Relaxed crystal structures

CaPbTi2O6 (I4mm), relaxed in r2SCAN:
{"group": "I4mm", "cell": {"a": 5.42, "c": 8.492}, "sites": [["Pb", "2a", 0, 0, 0], ["Ca", "2a", 0, 0, 0.4819], ["Ti", "4b", 0, 0.5, 0.2674], ["O", "4b", 0, 0.5, 0.0593], ["O", "8c", 0.2491, 0.2491, 0.3127]]}

CaTiO3 (P4mm), relaxed in r2SCAN:
{"group": "P4mm", "cell": {"a": 3.818, "c": 4.026}, "sites": [["Ca", "1a", 0, 0, 0], ["Ti", "1b", 0.5, 0.5, 0.4464], ["O", "1b", 0.5, 0.5, 0.892], ["O", "2c", 0.5, 0, 0.3746]]}

CaPbV2O6 (I4mm), relaxed in r2SCAN:
{"group": "I4mm", "cell": {"a": 5.307, "c": 9.132}, "sites": [["Pb", "2a", 0, 0, 0], ["Ca", "2a", 0, 0, 0.4862], ["V", "4b", 0, 0.5, 0.2769], ["O", "4b", 0, 0.5, 0.0945], ["O", "8c", 0.2496, 0.2496, 0.3381]]}

CaPbSiO5 (C2/c), relaxed in PBE:
{"group": "C2/c", "cell": {"a": 6.881, "b": 9.198, "c": 7.409, "beta": 112.58}, "sites": [["Ca", "4e", 0, 0.1542, 0.25], ["Pb", "4b", 0.5, 0, 0.5], ["Si", "4e", 0, 0.1818, 0.75], ["O", "4e", 0.5, 0.1012, 0.75], ["O", "8f", 0.1616, 0.0683, 0.9131], ["O", "8f", 0.3785, 0.2156, 0.3586]]}

CaPbSiO5 (P-1), relaxed in r2SCAN:
{"group": "P-1", "cell": {"a": 5.711, "b": 5.605, "c": 7.369, "alpha": 102.79, "beta": 103.22, "gamma": 106.83}, "sites": [["Ca", "2i", 0.8322, 0.1408, 0.3011], ["Pb", "1h", 0.5, 0.5, 0.5], ["Pb", "1e", 0.5, 0.5, 0], ["Si", "2i", 0.8247, 0.1908, 0.7453], ["O", "2i", 0.4179, 0.617, 0.7533], ["O", "2i", 0.1005, 0.2222, 0.892], ["O", "2i", 0.7587, 0.9191, 0.5664], ["O", "2i", 0.1518, 0.5793, 0.3636], ["O", "2i", 0.3986, 0.8233, 0.1494]]}

CaPbTi2O6 (P4mm), relaxed in r2SCAN:
{"group": "P4mm", "cell": {"a": 3.845, "c": 8.33}, "sites": [["Ca", "1a", 0, 0, 0], ["Pb", "1a", 0, 0, 0.486], ["Ti", "1b", 0.5, 0.5, 0.213], ["Ti", "1b", 0.5, 0.5, 0.7244], ["O", "1b", 0.5, 0.5, 0.4287], ["O", "1b", 0.5, 0.5, 0.9356], ["O", "2c", 0.5, 0, 0.1701], ["O", "2c", 0.5, 0, 0.6857]]}

CaPbTeO6 (P42nm), relaxed in r2SCAN:
{"group": "P4_2nm", "cell": {"a": 4.934, "c": 9.847}, "sites": [["Ca", "2a", 0, 0, 0], ["Pb", "2a", 0, 0, 0.3302], ["Te", "2a", 0, 0, 0.6657], ["O", "4c", 0.2223, 0.2223, 0.1715], ["O", "4c", 0.1792, 0.1792, 0.5152], ["O", "4c", 0.1895, 0.1895, 0.8094]]}

CaPb2TeO6 (P21/c), relaxed in r2SCAN:
{"group": "P2_1/n", "cell": {"a": 6.014, "b": 5.765, "c": 8.289, "beta": 91.29}, "sites": [["Ca", "2c", 0, 0.5, 0], ["Te", "2b", 0.5, 0, 0], ["Pb", "4e", 0.9877, -0.022, 0.2604], ["O", "4e", 0.0686, 0.5324, 0.2751], ["O", "4e", 0.6972, 0.2627, 0.0265], ["O", "4e", 0.2594, 0.2115, 0.9445]]}
